Relaxed structures: P42/mnm CrO2(100) on P-6m2 WC(10-10)

2 cells of CrO2(100) on 3 of WC(10-10), with [001] along [0001]; the film is strained by −1.1% and −2.8% in the plane and +2.1% along its normal. The learned potential PET-MAD placed the film on the substrate, for up to three pairs of terminations. DFT then relaxed up to 6 Å on each side of the interface, with the rest of the substrate held and the rest of the film rigid, and the same atoms of each slab alone.

The interface (15 C, 12 Cr, 24 O and 15 W atoms), relaxed in r2SCAN+rVV10:
66
Lattice="2.8329 0 0 0 8.7147 0 0 0 38.4" pbc="T T F"
W 2.83 0 6.58
W 2.83 2.904 6.58
W 2.83 5.809 6.58
C 1.413 1.452 7.306
C 1.413 4.357 7.306
C 1.413 7.262 7.306
W 2.831 1.452 9.011
W 2.831 4.357 9.011
W 2.831 7.262 9.011
C 1.411 0 9.867
C 1.411 2.905 9.867
C 1.411 5.81 9.867
W 0 0 11.541
W 0 2.905 11.541
W 0 5.81 11.541
C 1.416 1.452 12.379
C 1.416 4.357 12.379
C 1.416 7.262 12.379
W 0 4.346 14.038
W 0 1.438 14.068
W 0 7.275 14.061
C 1.416 5.818 14.826
C 1.416 2.882 14.884
C 1.416 0.011 14.95
W 0 5.857 16.52
W 0 2.898 16.61
W 0 0.017 16.709
C 1.416 4.419 16.916
C 1.417 1.497 17.339
C 1.417 7.185 17.261
O 0 3.486 18.613
O 0 8.433 18.787
Cr 1.417 7.362 19.498
Cr 1.417 2.712 19.598
O 0 6.246 20.076
O 0 1.787 20.368
O 1.417 4.059 20.828
O 1.417 8.376 21.007
Cr 0 5.014 21.656
Cr 0 0.6 21.829
O 1.417 5.93 22.5
O 1.417 1.53 22.629
O 0 3.739 23.088
O 0 8.061 23.173
Cr 1.416 2.848 23.977
Cr 1.416 7.16 23.994
O 0 1.944 24.859
O 0 6.301 24.859
O 1.417 4.123 25.333
O 1.417 8.48 25.333
Cr 0 0.625 26.221
Cr 0 4.983 26.221
O 1.417 1.485 27.11
O 1.417 5.843 27.11
O 0 3.664 27.583
O 0 8.021 27.583
Cr 1.417 2.804 28.472
Cr 1.417 7.162 28.472
O 0 1.944 29.36
O 0 6.301 29.36
O 1.417 4.123 29.834
O 1.417 8.48 29.834
Cr 0 0.625 30.722
Cr 0 4.983 30.722
O 1.417 1.485 31.61
O 1.417 5.843 31.61

The strained slab of P42/mnm CrO2(100) alone (12 Cr and 24 O atoms), relaxed in r2SCAN+rVV10:
36
Lattice="2.8329 0 0 0 8.7147 0 0 0 26.88" pbc="T T F"
O 0.001 3.421 6.925
O 0.001 7.778 6.925
Cr 1.417 2.884 7.89
Cr 1.417 7.241 7.89
O 0.001 1.758 8.566
O 0.001 6.116 8.566
O 1.418 4.014 9.228
O 1.418 8.372 9.228
Cr 0.001 0.628 10.097
Cr 0.001 4.986 10.097
O 1.418 1.542 10.901
O 1.418 5.9 10.901
O 0.001 3.713 11.473
O 0.001 8.07 11.473
Cr 1.417 2.823 12.338
Cr 1.417 7.181 12.338
O 0.002 1.938 13.203
O 0.002 6.295 13.203
O 1.418 4.117 13.677
O 1.418 8.474 13.677
Cr 0.002 0.62 14.565
Cr 0.002 4.977 14.565
O 1.418 1.48 15.453
O 1.418 5.837 15.453
O 0.002 3.658 15.927
O 0.002 8.015 15.927
Cr 1.418 2.798 16.816
Cr 1.418 7.155 16.816
O 0.002 1.938 17.704
O 0.002 6.295 17.704
O 1.418 4.117 18.178
O 1.418 8.474 18.178
Cr 0.002 0.62 19.066
Cr 0.002 4.977 19.066
O 1.418 1.48 19.954
O 1.418 5.837 19.954
